Relaxed crystal structures

Pb2Ta2O7 (Fd-3m), relaxed in HSE06:
{"group": "Fd-3m", "origin": 2, "cell": {"a": 10.713}, "sites": [["Pb", "16c", 0, 0, 0], ["Ta", "16d", 0.5, 0.5, 0.5], ["O", "8a", 0.125, 0.125, 0.125], ["O", "48f", 0.4404, 0.125, 0.125]]}

Bi2Ge2O7 (Fd-3m), relaxed in HSE06:
{"group": "Fd-3m", "origin": 2, "cell": {"a": 10.134}, "sites": [["Bi", "16c", 0, 0, 0], ["Ge", "16d", 0.5, 0.5, 0.5], ["O", "8a", 0.125, 0.125, 0.125], ["O", "48f", 0.4289, 0.125, 0.125]]}

Bi2Si2O7 (Fd-3m), relaxed in HSE06:
{"group": "Fd-3m", "origin": 2, "cell": {"a": 9.845}, "sites": [["Bi", "16c", 0, 0, 0], ["Si", "16d", 0.5, 0.5, 0.5], ["O", "8a", 0.125, 0.125, 0.125], ["O", "48f", 0.4353, 0.125, 0.125]]}
